Relaxed structures: Ba3InO

In Ba3InO, every Ba atom was replaced by Ca, Sr, Eu or Pb. Each began in the structure of Ba3InO, and the atoms and the lattice relaxed within its symmetry.

Ba3InO (Pm-3m), relaxed in PBEsol (our DFT code):
{"group": "Pm-3m", "cell": {"a": 5.417}, "sites": [["Ba", "3c", 0, 0.5, 0.5], ["In", "1a", 0, 0, 0], ["O", "1b", 0.5, 0.5, 0.5]]}

Ba3InO (Pm-3m), relaxed in LDA+U (VASP):
{"group": "Pm-3m", "cell": {"a": 5.345}, "sites": [["Ba", "3c", 0, 0.5, 0.5], ["In", "1a", 0, 0, 0], ["O", "1b", 0.5, 0.5, 0.5]]}

Ba3InO (Pm-3m), relaxed in HSE06 (our DFT code):
{"group": "Pm-3m", "cell": {"a": 5.512}, "sites": [["Ba", "3c", 0, 0.5, 0.5], ["In", "1a", 0, 0, 0], ["O", "1b", 0.5, 0.5, 0.5]]}

Ca3InO (Pm-3m), relaxed in PBEsol (our DFT code):
{"group": "Pm-3m", "cell": {"a": 4.821}, "sites": [["Ca", "3c", 0, 0.5, 0.5], ["In", "1a", 0, 0, 0], ["O", "1b", 0.5, 0.5, 0.5]]}

Ca3InO (Pm-3m), relaxed in LDA+U (VASP):
{"group": "Pm-3m", "cell": {"a": 4.747}, "sites": [["Ca", "3c", 0, 0.5, 0.5], ["In", "1a", 0, 0, 0], ["O", "1b", 0.5, 0.5, 0.5]]}

Sr3InO (Pm-3m), relaxed in PBEsol (our DFT code):
{"group": "Pm-3m", "cell": {"a": 5.145}, "sites": [["In", "1a", 0, 0, 0], ["O", "1b", 0.5, 0.5, 0.5], ["Sr", "3c", 0, 0.5, 0.5]]}

Sr3InO (Pm-3m), relaxed in LDA+U (VASP):
{"group": "Pm-3m", "cell": {"a": 5.077}, "sites": [["In", "1a", 0, 0, 0], ["O", "1b", 0.5, 0.5, 0.5], ["Sr", "3c", 0, 0.5, 0.5]]}

Eu3InO (Pm-3m), spin-polarized, relaxed in PBEsol (our DFT code):
{"group": "Pm-3m", "cell": {"a": 4.933}, "sites": [["Eu", "3c", 0, 0.5, 0.5], ["In", "1a", 0, 0, 0], ["O", "1b", 0.5, 0.5, 0.5]]}

Eu3InO (Pm-3m), spin-polarized, relaxed in LDA+U (VASP):
{"group": "Pm-3m", "cell": {"a": 4.975}, "sites": [["Eu", "3c", 0, 0.5, 0.5], ["In", "1a", 0, 0, 0], ["O", "1b", 0.5, 0.5, 0.5]]}

Eu3InO (Pm-3m), spin-polarized, relaxed in r2SCAN (our DFT code):
{"group": "Pm-3m", "cell": {"a": 5.032}, "sites": [["Eu", "3c", 0, 0.5, 0.5], ["In", "1a", 0, 0, 0], ["O", "1b", 0.5, 0.5, 0.5]]}

Eu3InO (Pm-3m), spin-polarized, relaxed in HSE06 (our DFT code):
{"group": "Pm-3m", "cell": {"a": 5.138}, "sites": [["Eu", "3c", 0, 0.5, 0.5], ["In", "1a", 0, 0, 0], ["O", "1b", 0.5, 0.5, 0.5]]}

Pb3InO (Pm-3m), unstable to distortion according to a learned potential, relaxed in LDA+U (VASP):
{"group": "Pm-3m", "cell": {"a": 4.93}, "sites": [["In", "1a", 0, 0, 0], ["O", "1b", 0.5, 0.5, 0.5], ["Pb", "3c", 0, 0.5, 0.5]]}

Pb3InO (Pm-3m), unstable to distortion according to a learned potential, relaxed in r2SCAN (our DFT code):
{"group": "Pm-3m", "cell": {"a": 5.03}, "sites": [["In", "1a", 0, 0, 0], ["O", "1b", 0.5, 0.5, 0.5], ["Pb", "3c", 0, 0.5, 0.5]]}

Pb3InO (Pm-3m), unstable to distortion according to a learned potential, relaxed in HSE06 (our DFT code):
{"group": "Pm-3m", "cell": {"a": 5.02}, "sites": [["In", "1a", 0, 0, 0], ["O", "1b", 0.5, 0.5, 0.5], ["Pb", "3c", 0, 0.5, 0.5]]}

Sr3InO (Pm-3m), held on the lattice of Ba3InO, relaxed in PBEsol (our DFT code):
{"group": "Pm-3m", "cell": {"a": 5.417}, "sites": [["In", "1a", 0, 0, 0], ["O", "1b", 0.5, 0.5, 0.5], ["Sr", "3c", 0, 0.5, 0.5]]}

Sr3InO (Pm-3m), held on the lattice of Ba3InO, relaxed in LDA+U (VASP):
{"group": "Pm-3m", "cell": {"a": 5.345}, "sites": [["In", "1a", 0, 0, 0], ["O", "1b", 0.5, 0.5, 0.5], ["Sr", "3c", 0, 0.5, 0.5]]}

Sr3InO (Pm-3m), held on the lattice of Ba3InO, relaxed in HSE06 (our DFT code):
{"group": "Pm-3m", "cell": {"a": 5.512}, "sites": [["In", "1a", 0, 0, 0], ["O", "1b", 0.5, 0.5, 0.5], ["Sr", "3c", 0, 0.5, 0.5]]}
